Relaxed crystal structures

CsY2CuSe4 (Cmcm), relaxed in r2SCAN+rVV10:
{"group": "Cmcm", "cell": {"a": 4.135, "b": 14.476, "c": 14.375}, "sites": [["Cs", "4c", 0, 0.1075, 0.25], ["Y", "8f", 0, 0.3659, 0.062], ["Cu", "4c", 0, 0.8332, 0.25], ["Se", "4a", 0, 0, 0], ["Se", "4c", 0, 0.4217, 0.25], ["Se", "8f", 0, 0.2591, 0.6072]]}

KY2CuSe4 (Cmcm), relaxed in r2SCAN+rVV10:
{"group": "Cmcm", "cell": {"a": 4.086, "b": 13.879, "c": 14.215}, "sites": [["K", "4c", 0, 0.1117, 0.25], ["Y", "8f", 0, 0.3652, 0.0643], ["Cu", "4c", 0, 0.8405, 0.25], ["Se", "4a", 0, 0, 0], ["Se", "4c", 0, 0.4366, 0.25], ["Se", "8f", 0, 0.2665, 0.6132]]}

K2CuNbSe4 (Fddd), relaxed in r2SCAN+rVV10:
{"group": "Fddd", "origin": 2, "cell": {"a": 5.656, "b": 13.464, "c": 23.849}, "sites": [["K", "16g", 0.125, 0.125, 0.4455], ["Nb", "8a", 0.125, 0.125, 0.125], ["Cu", "8b", 0.125, 0.125, 0.625], ["Se", "32h", 0.3749, 0.0209, 0.1825]]}

CsCuSc2Se4 (Cmcm), relaxed in r2SCAN+rVV10:
{"group": "Cmcm", "cell": {"a": 3.977, "b": 14.128, "c": 13.914}, "sites": [["Cs", "4c", 0, 0.1119, 0.25], ["Sc", "8f", 0, 0.3685, 0.0644], ["Cu", "4c", 0, 0.8308, 0.25], ["Se", "4a", 0, 0, 0], ["Se", "4c", 0, 0.4236, 0.25], ["Se", "8f", 0, 0.2535, 0.6002]]}

KCuSc2Se4 (Cmcm), relaxed in r2SCAN+rVV10:
{"group": "Cmcm", "cell": {"a": 3.924, "b": 13.405, "c": 13.782}, "sites": [["K", "4c", 0, 0.1165, 0.25], ["Sc", "8f", 0, 0.3673, 0.0662], ["Cu", "4c", 0, 0.8377, 0.25], ["Se", "4a", 0, 0, 0], ["Se", "4c", 0, 0.4382, 0.25], ["Se", "8f", 0, 0.2632, 0.6063]]}

K2CuVSe4 (Fddd), relaxed in r2SCAN+rVV10:
{"group": "Fddd", "origin": 2, "cell": {"a": 5.532, "b": 13.183, "c": 23.575}, "sites": [["K", "16g", 0.125, 0.125, 0.4451], ["V", "8a", 0.125, 0.125, 0.125], ["Cu", "8b", 0.125, 0.125, 0.625], ["Se", "32h", 0.3616, 0.0237, 0.1816]]}

KCuRh2Se4 (Cmcm), relaxed in r2SCAN+rVV10:
{"group": "Cmcm", "cell": {"a": 3.839, "b": 12.636, "c": 13.187}, "sites": [["K", "4c", 0, 0.1238, 0.25], ["Rh", "8f", 0, 0.3606, 0.0626], ["Cu", "4c", 0, 0.8427, 0.25], ["Se", "4a", 0, 0, 0], ["Se", "4c", 0, 0.441, 0.25], ["Se", "8f", 0, 0.2599, 0.5962]]}

KCuRh2Se4 (R3m), relaxed in r2SCAN+rVV10:
{"group": "R3m", "cell": {"a": 3.791, "c": 39.553}, "sites": [["K", "3a", 0, 0, 0], ["Rh", "3a", 0, 0, 0.4243], ["Rh", "3a", 0, 0, 0.5771], ["Cu", "3a", 0, 0, 0.8219], ["Se", "3a", 0, 0, 0.7267], ["Se", "3a", 0, 0, 0.1254], ["Se", "3a", 0, 0, 0.8801], ["Se", "3a", 0, 0, 0.2754]]}

CsBi2CuSe4 (Cmc21), relaxed in r2SCAN+rVV10:
{"group": "Cmc2_1", "cell": {"a": 4.211, "b": 14.625, "c": 15.052}, "sites": [["Cs", "4a", 0, 0.1052, 0.25], ["Bi", "4a", 0, 0.373, 0.0629], ["Bi", "4a", 0, 0.3572, 0.4498], ["Cu", "4a", 0, 0.8403, 0.2606], ["Se", "4a", 0, 0.0048, 0.0077], ["Se", "4a", 0, 0.4139, 0.2475], ["Se", "4a", 0, 0.257, 0.6107], ["Se", "4a", 0, 0.2617, 0.8919]]}
